Relaxed crystal structures

Ba3LaB24 (Im-3m), relaxed in r2SCAN:
{"group": "Im-3m", "cell": {"a": 8.467}, "sites": [["La", "2a", 0, 0, 0], ["Ba", "6b", 0, 0.5, 0.5], ["B", "48k", 0.2498, 0.2498, 0.1019]]}

CrB4 (Pnnm), relaxed in revTPSS:
{"group": "Pnnm", "cell": {"a": 4.686, "b": 5.461, "c": 2.821}, "sites": [["Cr", "2a", 0, 0, 0], ["B", "4g", 0.1625, 0.6309, 0], ["B", "4g", 0.2257, 0.3197, 0]]}

KLa3B24 (Im-3m), relaxed in r2SCAN:
{"group": "Im-3m", "cell": {"a": 8.329}, "sites": [["K", "2a", 0, 0, 0], ["La", "6b", 0, 0.5, 0.5], ["B", "48k", 0.2496, 0.2496, 0.1007]]}

VB2 (P6/mmm), relaxed in revTPSS:
{"group": "P6/mmm", "cell": {"a": 2.983, "c": 2.993}, "sites": [["V", "1a", 0, 0, 0], ["B", "2d", "1/3", "2/3", 0.5]]}

V6B12H (P-62m), no spin, relaxed in r2SCAN:
{"group": "P-62m", "cell": {"a": 5.2, "c": 6.063}, "sites": [["H", "1a", 0, 0, 0], ["V", "3f", 0.3408, 0, 0], ["V", "3g", 0.3341, 0, 0.5], ["B", "2e", 0, 0, 0.257], ["B", "4h", "1/3", "2/3", 0.2509], ["B", "6i", 0.6647, 0, 0.2538]]}

TiB2 (P6/mmm), relaxed in revTPSS:
{"group": "P6/mmm", "cell": {"a": 3.02, "c": 3.192}, "sites": [["Ti", "1a", 0, 0, 0], ["B", "2d", "1/3", "2/3", 0.5]]}

V2CrB6 (P6/mmm), relaxed in revTPSS:
{"group": "P6/mmm", "cell": {"a": 5.141, "c": 3.003}, "sites": [["Cr", "1a", 0, 0, 0], ["V", "2c", "1/3", "2/3", 0], ["B", "6k", 0.3322, 0, 0.5]]}
